Relaxed structures from a DFT study of the reaction MoO2Cl* → MoO2* + Cl* (further dissociation; following MoO2Cl2 → MoO2Cl* + Cl*; the grafted Mo is bonded to three Ge of the surface) on bare Ge(100), with buckled dimers (p(2×2))

They can include metastable forms and reference structures, such as a clean host or a free molecule. Learned potentials proposed many of the starting structures, and made any amorphous part.

A slab (Cl2Ge56H16MoO2), relaxed in r2SCAN+rVV10 with the first 32 atoms held:
77
Lattice="11.3135 0 0 0 11.3135 0 0 0 25" pbc="T T F"
H 3.683 0.842 6.007
H 9.322 0.855 6
H 4.815 1.974 6.007
H 10.459 1.992 6
H 0.855 3.665 6
H 6.498 3.683 6.007
H 1.992 4.802 6
H 7.63 4.815 6.007
H 3.665 6.511 6
H 9.34 6.498 6.007
H 4.802 7.649 6
H 10.472 7.63 6.007
H 0.842 9.34 6.007
H 6.511 9.322 6
H 1.974 10.472 6.007
H 7.649 10.459 6
Ge 2.828 0 6.938
Ge 8.485 0 6.938
Ge 0 2.828 6.938
Ge 5.657 2.828 6.938
Ge 2.828 5.657 6.938
Ge 8.485 5.657 6.938
Ge 0 8.485 6.938
Ge 5.657 8.485 6.938
Ge 1.414 1.414 8.352
Ge 7.071 1.414 8.352
Ge 4.243 4.243 8.352
Ge 9.899 4.243 8.352
Ge 1.414 7.071 8.352
Ge 7.071 7.071 8.352
Ge 4.243 9.899 8.352
Ge 9.899 9.899 8.352
Ge 5.655 0.011 9.77
Ge 11.299 0.012 9.756
Ge 8.522 2.777 9.761
Ge 2.792 2.871 9.772
Ge 0.038 5.634 9.754
Ge 5.642 5.664 9.756
Ge 2.856 8.444 9.764
Ge 8.452 8.52 9.758
Ge 4.234 1.467 11.128
Ge 7.072 4.209 11.071
Ge 9.913 7.083 11.053
Ge 1.419 9.891 11.087
Ge 7.056 9.928 11.239
Ge 9.932 1.395 11.264
Ge 1.416 4.264 11.288
Ge 4.242 7.041 11.254
Ge 8.549 5.599 12.372
Ge 5.648 2.878 12.54
Ge 0.01 8.463 12.468
Ge 2.827 11.306 12.473
Ge 8.453 0.02 12.726
Ge 11.309 2.835 12.736
Ge 5.636 8.505 12.668
Ge 2.852 5.655 12.78
Ge 7.179 6.984 13.815
Ge 9.709 4.214 14.029
Ge 9.943 9.829 14.034
Ge 1.585 1.463 14.068
Ge 7.122 1.6 14.092
Ge 1.421 7.241 14.054
Ge 4.093 9.869 14.057
Ge 4.273 4.147 14.175
Ge 4.975 0.708 14.838
Ge 0.792 10.612 14.898
Ge 10.833 6.112 15.144
Ge 6.393 5.062 15.151
Ge 9.001 7.858 15.272
Ge 3.288 2.376 15.693
Ge 8.123 3.246 15.74
Ge 2.437 8.881 15.69
O 6.542 6.072 16.807
Cl 6.007 9.464 17.04
Cl 0.01 5.605 17.214
Mo 7.345 7.644 17.162
O 8.216 7.618 18.586

A slab (Cl2Ge56H16MoO2, net moment 1 μB), relaxed in r2SCAN+rVV10 with the first 32 atoms held:
77
Lattice="11.3135 0 0 0 11.3135 0 0 0 25" pbc="T T F"
H 3.683 0.842 6.007
H 9.322 0.855 6
H 4.815 1.974 6.007
H 10.459 1.992 6
H 0.855 3.665 6
H 6.498 3.683 6.007
H 1.992 4.802 6
H 7.63 4.815 6.007
H 3.665 6.511 6
H 9.34 6.498 6.007
H 4.802 7.649 6
H 10.472 7.63 6.007
H 0.842 9.34 6.007
H 6.511 9.322 6
H 1.974 10.472 6.007
H 7.649 10.459 6
Ge 2.828 0 6.938
Ge 8.485 0 6.938
Ge 0 2.828 6.938
Ge 5.657 2.828 6.938
Ge 2.828 5.657 6.938
Ge 8.485 5.657 6.938
Ge 0 8.485 6.938
Ge 5.657 8.485 6.938
Ge 1.414 1.414 8.352
Ge 7.071 1.414 8.352
Ge 4.243 4.243 8.352
Ge 9.899 4.243 8.352
Ge 1.414 7.071 8.352
Ge 7.071 7.071 8.352
Ge 4.243 9.899 8.352
Ge 9.899 9.899 8.352
Ge 5.657 0.008 9.776
Ge 11.3 0.01 9.76
Ge 8.52 2.781 9.766
Ge 2.792 2.869 9.776
Ge 0.034 5.64 9.76
Ge 5.642 5.664 9.761
Ge 2.853 8.448 9.774
Ge 8.453 8.519 9.766
Ge 4.232 1.46 11.126
Ge 7.069 4.207 11.074
Ge 9.908 7.078 11.065
Ge 1.405 9.882 11.097
Ge 7.059 9.926 11.246
Ge 9.926 1.394 11.261
Ge 1.415 4.266 11.282
Ge 4.245 7.044 11.256
Ge 8.537 5.6 12.384
Ge 5.63 2.883 12.538
Ge 11.307 8.469 12.491
Ge 2.826 11.299 12.473
Ge 8.46 0.022 12.749
Ge 5.652 8.492 12.702
Ge 11.309 2.83 12.752
Ge 2.846 5.659 12.8
Ge 7.201 6.978 13.849
Ge 9.714 4.217 14.028
Ge 1.601 1.466 14.07
Ge 7.123 1.626 14.081
Ge 1.415 7.239 14.061
Ge 9.908 9.808 14.076
Ge 4.093 9.868 14.053
Ge 4.286 4.159 14.176
Ge 4.959 0.725 14.861
Ge 0.789 10.604 14.894
Ge 6.389 5.084 15.243
Ge 10.796 6.142 15.183
Ge 8.98 7.867 15.361
Ge 3.281 2.397 15.734
Ge 2.436 8.889 15.72
Ge 8.123 3.254 15.773
O 6.345 6.032 16.855
Cl 6.205 9.564 16.954
Cl 0.011 5.568 17.223
Mo 7.302 7.564 17.262
O 8.222 7.531 18.652

A slab (Cl2Ge56H16MoO2), relaxed in r2SCAN+rVV10 with the first 32 atoms held:
77
Lattice="11.3135 0 0 0 11.3135 0 0 0 25" pbc="T T F"
H 3.683 0.842 6.007
H 9.322 0.855 6
H 4.815 1.974 6.007
H 10.459 1.992 6
H 0.855 3.665 6
H 6.498 3.683 6.007
H 1.992 4.802 6
H 7.63 4.815 6.007
H 3.665 6.511 6
H 9.34 6.498 6.007
H 4.802 7.649 6
H 10.472 7.63 6.007
H 0.842 9.34 6.007
H 6.511 9.322 6
H 1.974 10.472 6.007
H 7.649 10.459 6
Ge 2.828 0 6.938
Ge 8.485 0 6.938
Ge 0 2.828 6.938
Ge 5.657 2.828 6.938
Ge 2.828 5.657 6.938
Ge 8.485 5.657 6.938
Ge 0 8.485 6.938
Ge 5.657 8.485 6.938
Ge 1.414 1.414 8.352
Ge 7.071 1.414 8.352
Ge 4.243 4.243 8.352
Ge 9.899 4.243 8.352
Ge 1.414 7.071 8.352
Ge 7.071 7.071 8.352
Ge 4.243 9.899 8.352
Ge 9.899 9.899 8.352
Ge 11.308 0.014 9.754
Ge 8.525 2.797 9.764
Ge 2.786 2.871 9.768
Ge 0.023 5.634 9.762
Ge 5.639 5.664 9.754
Ge 2.86 8.447 9.765
Ge 8.451 8.518 9.755
Ge 5.662 11.308 9.762
Ge 4.216 1.434 11.097
Ge 7.072 4.227 11.085
Ge 9.891 7.079 11.071
Ge 1.429 9.897 11.089
Ge 7.056 9.911 11.242
Ge 9.958 1.432 11.252
Ge 1.402 4.257 11.29
Ge 4.227 7.014 11.254
Ge 8.525 5.617 12.442
Ge 0.032 8.451 12.443
Ge 5.66 2.825 12.476
Ge 2.839 11.298 12.484
Ge 8.497 0.038 12.653
Ge 5.621 8.469 12.66
Ge 0.037 2.827 12.789
Ge 2.82 5.631 12.792
Ge 7.123 7.007 13.94
Ge 9.958 9.856 13.938
Ge 7.135 1.586 13.981
Ge 4.084 9.84 14.001
Ge 1.654 1.445 14.133
Ge 4.214 4.018 14.131
Ge 9.739 4.254 14.082
Ge 1.399 7.248 14.089
Ge 6.378 4.867 14.873
Ge 0.786 10.604 14.869
Ge 5.286 0.377 15.055
Ge 10.753 6.209 15.24
Ge 8.93 8.052 15.269
Ge 8.09 3.203 15.671
Ge 2.443 8.891 15.687
Ge 3.432 2.239 15.809
O 6.515 10.587 16.137
Mo 7.621 9.456 16.973
Cl 11.218 5.743 17.323
O 6.819 8.298 17.87
Cl 9.266 10.473 18.123

A slab (Cl2Ge56H16MoO2), relaxed in r2SCAN+rVV10 with the first 32 atoms held:
77
Lattice="11.3135 0 0 0 11.3135 0 0 0 25" pbc="T T F"
H 3.683 0.842 6.007
H 9.322 0.855 6
H 4.815 1.974 6.007
H 10.459 1.992 6
H 0.855 3.665 6
H 6.498 3.683 6.007
H 1.992 4.802 6
H 7.63 4.815 6.007
H 3.665 6.511 6
H 9.34 6.498 6.007
H 4.802 7.649 6
H 10.472 7.63 6.007
H 0.842 9.34 6.007
H 6.511 9.322 6
H 1.974 10.472 6.007
H 7.649 10.459 6
Ge 2.828 0 6.938
Ge 8.485 0 6.938
Ge 0 2.828 6.938
Ge 5.657 2.828 6.938
Ge 2.828 5.657 6.938
Ge 8.485 5.657 6.938
Ge 0 8.485 6.938
Ge 5.657 8.485 6.938
Ge 1.414 1.414 8.352
Ge 7.071 1.414 8.352
Ge 4.243 4.243 8.352
Ge 9.899 4.243 8.352
Ge 1.414 7.071 8.352
Ge 7.071 7.071 8.352
Ge 4.243 9.899 8.352
Ge 9.899 9.899 8.352
Ge 11.31 0.019 9.753
Ge 8.52 2.804 9.761
Ge 2.791 2.864 9.772
Ge 0.019 5.629 9.758
Ge 5.638 5.667 9.752
Ge 2.863 8.451 9.76
Ge 8.45 8.518 9.759
Ge 5.66 11.305 9.763
Ge 4.215 1.423 11.11
Ge 7.073 4.239 11.085
Ge 9.887 7.067 11.069
Ge 1.435 9.901 11.082
Ge 9.955 1.436 11.243
Ge 7.051 9.91 11.249
Ge 1.404 4.253 11.286
Ge 4.232 7.024 11.252
Ge 0.051 8.433 12.41
Ge 5.684 2.806 12.468
Ge 8.511 5.626 12.459
Ge 2.84 11.288 12.51
Ge 8.512 0.034 12.639
Ge 5.618 8.466 12.677
Ge 0.003 2.861 12.781
Ge 2.801 5.657 12.772
Ge 9.947 9.791 13.868
Ge 7.174 1.601 13.987
Ge 7.142 7.038 13.981
Ge 4.054 9.804 14.038
Ge 1.531 1.381 14.121
Ge 4.261 4.09 14.086
Ge 9.735 4.285 14.106
Ge 1.393 7.254 14.092
Ge 6.417 4.89 14.891
Ge 5.438 0.246 15.045
Ge 0.682 10.556 14.955
Ge 10.737 6.263 15.242
Ge 8.917 8.093 15.316
Ge 3.542 2.106 15.424
Ge 8.112 3.206 15.707
Ge 2.425 8.861 15.747
O 6.418 10.667 16.367
Mo 7.831 9.701 17.054
Cl 11.277 5.731 17.293
Cl 9.802 10.88 17.314
O 7.515 8.674 18.327

A slab (Cl2Ge56H16MoO2), relaxed in r2SCAN+rVV10 with the first 32 atoms held:
77
Lattice="11.3135 0 0 0 11.3135 0 0 0 25" pbc="T T F"
H 3.683 0.842 6.007
H 9.322 0.855 6
H 4.815 1.974 6.007
H 10.459 1.992 6
H 0.855 3.665 6
H 6.498 3.683 6.007
H 1.992 4.802 6
H 7.63 4.815 6.007
H 3.665 6.511 6
H 9.34 6.498 6.007
H 4.802 7.649 6
H 10.472 7.63 6.007
H 0.842 9.34 6.007
H 6.511 9.322 6
H 1.974 10.472 6.007
H 7.649 10.459 6
Ge 2.828 0 6.938
Ge 8.485 0 6.938
Ge 0 2.828 6.938
Ge 5.657 2.828 6.938
Ge 2.828 5.657 6.938
Ge 8.485 5.657 6.938
Ge 0 8.485 6.938
Ge 5.657 8.485 6.938
Ge 1.414 1.414 8.352
Ge 7.071 1.414 8.352
Ge 4.243 4.243 8.352
Ge 9.899 4.243 8.352
Ge 1.414 7.071 8.352
Ge 7.071 7.071 8.352
Ge 4.243 9.899 8.352
Ge 9.899 9.899 8.352
Ge 11.302 0.013 9.756
Ge 8.522 2.799 9.754
Ge 2.791 2.864 9.768
Ge 0.022 5.629 9.758
Ge 5.642 5.671 9.752
Ge 2.861 8.45 9.765
Ge 8.454 8.519 9.761
Ge 5.657 11.311 9.762
Ge 4.215 1.426 11.109
Ge 7.076 4.228 11.075
Ge 9.885 7.063 11.075
Ge 1.427 9.898 11.096
Ge 9.927 1.418 11.243
Ge 7.053 9.918 11.243
Ge 1.402 4.25 11.279
Ge 4.26 7.05 11.254
Ge 0.077 8.381 12.435
Ge 2.809 0.016 12.507
Ge 5.676 2.82 12.475
Ge 8.5 5.619 12.453
Ge 8.459 0.044 12.669
Ge 11.311 2.82 12.745
Ge 2.845 5.656 12.725
Ge 5.624 8.526 12.704
Ge 10.013 9.849 13.857
Ge 9.724 4.213 14.046
Ge 7.117 7.022 13.992
Ge 1.571 1.44 14.088
Ge 7.106 1.565 14.084
Ge 4.213 4.074 14.064
Ge 1.488 7.233 14.071
Ge 4.068 9.868 14.09
Ge 4.957 0.695 14.85
Ge 6.37 4.871 14.895
Ge 10.883 6.106 15.119
Ge 0.706 10.663 15.133
Ge 9.087 7.881 15.164
Ge 3.274 2.39 15.695
Ge 8.106 3.223 15.713
Ge 2.439 8.861 15.748
O 7.984 10.834 16.408
Mo 9.399 9.951 16.602
O 10.947 10.936 16.67
Cl 11.286 5.667 17.226
Cl 9.283 8.772 18.527

A slab (Cl2Ge56H16MoO2), relaxed in r2SCAN+rVV10 with the first 32 atoms held:
77
Lattice="11.3135 0 0 0 11.3135 0 0 0 25" pbc="T T F"
H 3.683 0.842 6.007
H 9.322 0.855 6
H 4.815 1.974 6.007
H 10.459 1.992 6
H 0.855 3.665 6
H 6.498 3.683 6.007
H 1.992 4.802 6
H 7.63 4.815 6.007
H 3.665 6.511 6
H 9.34 6.498 6.007
H 4.802 7.648 6
H 10.472 7.63 6.007
H 0.842 9.34 6.007
H 6.511 9.322 6
H 1.974 10.472 6.007
H 7.648 10.459 6
Ge 2.828 0 6.938
Ge 8.485 0 6.938
Ge 0 2.828 6.938
Ge 5.657 2.828 6.938
Ge 2.828 5.657 6.938
Ge 8.485 5.657 6.938
Ge 0 8.485 6.938
Ge 5.657 8.485 6.938
Ge 1.414 1.414 8.352
Ge 7.071 1.414 8.352
Ge 4.243 4.243 8.352
Ge 9.899 4.243 8.352
Ge 1.414 7.071 8.352
Ge 7.071 7.071 8.352
Ge 4.243 9.899 8.352
Ge 9.899 9.899 8.352
Ge 5.659 -0.001 9.762
Ge 11.299 0.014 9.752
Ge 8.521 2.795 9.764
Ge 2.793 2.866 9.767
Ge 0.028 5.635 9.757
Ge 5.645 5.668 9.756
Ge 2.858 8.448 9.754
Ge 8.451 8.516 9.761
Ge 4.229 1.441 11.109
Ge 7.073 4.228 11.095
Ge 9.907 7.085 11.075
Ge 1.428 9.893 11.074
Ge 4.239 7.043 11.243
Ge 7.052 9.917 11.243
Ge 9.921 1.397 11.254
Ge 1.407 4.255 11.278
Ge 8.59 5.579 12.435
Ge 5.641 2.846 12.506
Ge 0.037 8.469 12.453
Ge 2.835 11.294 12.475
Ge 8.445 0.032 12.704
Ge 0.001 2.813 12.725
Ge 2.837 5.659 12.745
Ge 5.613 8.512 12.669
Ge 7.123 6.959 13.856
Ge 1.444 7.246 14.046
Ge 9.95 9.853 13.991
Ge 1.584 1.445 14.065
Ge 7.103 1.588 14.089
Ge 4.218 4.086 14.086
Ge 9.738 4.17 14.072
Ge 4.091 9.865 14.084
Ge 4.963 0.699 14.85
Ge 0.787 10.603 14.896
Ge 6.308 4.953 15.133
Ge 10.866 6.087 15.12
Ge 9.093 7.886 15.17
Ge 3.27 2.383 15.694
Ge 8.109 3.218 15.747
Ge 2.434 8.866 15.712
O 6.141 8.986 16.409
Mo 7.022 7.569 16.604
O 6.031 6.025 16.668
Cl 11.305 5.685 17.226
Cl 8.196 7.676 18.532

A slab (Cl2Ge56H16MoO2), relaxed in r2SCAN+rVV10 with the first 32 atoms held:
77
Lattice="11.3135 0 0 0 11.3135 0 0 0 25" pbc="T T F"
H 3.683 0.842 6.007
H 9.322 0.855 6
H 4.815 1.974 6.007
H 10.459 1.992 6
H 0.855 3.665 6
H 6.498 3.683 6.007
H 1.992 4.802 6
H 7.63 4.815 6.007
H 3.665 6.511 6
H 9.34 6.498 6.007
H 4.802 7.648 6
H 10.472 7.63 6.007
H 0.842 9.34 6.007
H 6.511 9.322 6
H 1.974 10.472 6.007
H 7.648 10.459 6
Ge 2.828 0 6.938
Ge 8.485 0 6.938
Ge 0 2.828 6.938
Ge 5.657 2.828 6.938
Ge 2.828 5.657 6.938
Ge 8.485 5.657 6.938
Ge 0 8.485 6.938
Ge 5.657 8.485 6.938
Ge 1.414 1.414 8.352
Ge 7.071 1.414 8.352
Ge 4.243 4.243 8.352
Ge 9.899 4.243 8.352
Ge 1.414 7.071 8.352
Ge 7.071 7.071 8.352
Ge 4.243 9.899 8.352
Ge 9.899 9.899 8.352
Ge 2.838 8.454 9.746
Ge 5.667 0.002 9.76
Ge 11.299 0.013 9.76
Ge 8.507 2.802 9.784
Ge 2.798 2.865 9.761
Ge 0.028 5.636 9.753
Ge 5.651 5.663 9.754
Ge 8.461 8.511 9.754
Ge 4.252 1.461 11.103
Ge 7.101 4.273 11.133
Ge 9.93 7.099 11.071
Ge 1.431 9.904 11.095
Ge 4.21 7.028 11.2
Ge 7.048 9.897 11.227
Ge 9.904 1.38 11.27
Ge 1.406 4.248 11.265
Ge 2.839 0.025 12.474
Ge 5.653 2.873 12.514
Ge 8.546 5.718 12.48
Ge 0.058 8.454 12.476
Ge 5.564 8.5 12.598
Ge 0.007 2.801 12.714
Ge 2.854 5.623 12.73
Ge 8.488 11.248 12.724
Ge 7.001 7.014 13.866
Ge 7.028 1.444 14.027
Ge 9.854 4.311 14.007
Ge 1.505 7.227 14.021
Ge 4.089 9.86 14.037
Ge 1.568 1.44 14.083
Ge 4.161 4.02 14.129
Ge 9.976 9.76 14.081
Ge 4.897 0.66 14.91
Ge 0.809 10.582 14.859
Ge 6.124 5.11 15.14
Ge 7.941 3.37 15.24
Ge 10.988 6.125 15.202
Ge 9.315 7.932 15.599
Ge 2.468 8.864 15.682
Ge 3.206 2.364 15.767
Mo 7.001 7.73 16.309
O 6.338 9.283 16.319
O 6.141 6.107 16.717
Cl 0.329 5.442 17.172
Cl 8.48 2.848 17.28

A slab (Cl2Ge56H16MoO2), relaxed in r2SCAN+rVV10 with the first 32 atoms held:
77
Lattice="11.3135 0 0 0 11.3135 0 0 0 25" pbc="T T F"
H 3.683 0.842 6.007
H 9.322 0.855 6
H 4.815 1.974 6.007
H 10.459 1.992 6
H 0.855 3.665 6
H 6.498 3.683 6.007
H 1.992 4.802 6
H 7.63 4.815 6.007
H 3.665 6.511 6
H 9.34 6.498 6.007
H 4.802 7.648 6
H 10.472 7.63 6.007
H 0.842 9.34 6.007
H 6.511 9.322 6
H 1.974 10.472 6.007
H 7.648 10.459 6
Ge 2.828 0 6.938
Ge 8.485 0 6.938
Ge 0 2.828 6.938
Ge 5.657 2.828 6.938
Ge 2.828 5.657 6.938
Ge 8.485 5.657 6.938
Ge 0 8.485 6.938
Ge 5.657 8.485 6.938
Ge 1.414 1.414 8.352
Ge 7.071 1.414 8.352
Ge 4.243 4.243 8.352
Ge 9.899 4.243 8.352
Ge 1.414 7.071 8.352
Ge 7.071 7.071 8.352
Ge 4.243 9.899 8.352
Ge 9.899 9.899 8.352
Ge 2.838 8.454 9.747
Ge 5.667 0.001 9.761
Ge 11.299 0.013 9.76
Ge 8.507 2.802 9.784
Ge 2.798 2.866 9.761
Ge 0.029 5.636 9.753
Ge 5.65 5.664 9.754
Ge 8.46 8.511 9.754
Ge 4.251 1.46 11.102
Ge 7.101 4.274 11.132
Ge 9.931 7.101 11.07
Ge 1.431 9.905 11.096
Ge 4.21 7.028 11.2
Ge 7.047 9.895 11.228
Ge 9.905 1.379 11.27
Ge 1.407 4.248 11.265
Ge 2.839 0.026 12.475
Ge 5.651 2.873 12.51
Ge 8.544 5.721 12.476
Ge 0.057 8.455 12.477
Ge 5.563 8.499 12.601
Ge 0.009 2.801 12.712
Ge 2.855 5.624 12.732
Ge 8.488 11.245 12.722
Ge 7 7.01 13.87
Ge 7.027 1.442 14.019
Ge 9.854 4.313 13.998
Ge 1.503 7.228 14.022
Ge 4.087 9.86 14.039
Ge 1.567 1.441 14.083
Ge 4.165 4.02 14.129
Ge 9.975 9.759 14.081
Ge 4.897 0.661 14.91
Ge 0.804 10.587 14.863
Ge 6.132 5.102 15.146
Ge 7.951 3.359 15.231
Ge 10.987 6.123 15.201
Ge 9.314 7.93 15.599
Ge 2.463 8.868 15.683
Ge 3.207 2.365 15.767
Mo 7.001 7.726 16.313
O 6.338 9.28 16.324
O 6.146 6.1 16.721
Cl 0.328 5.434 17.168
Cl 8.535 2.8 17.251
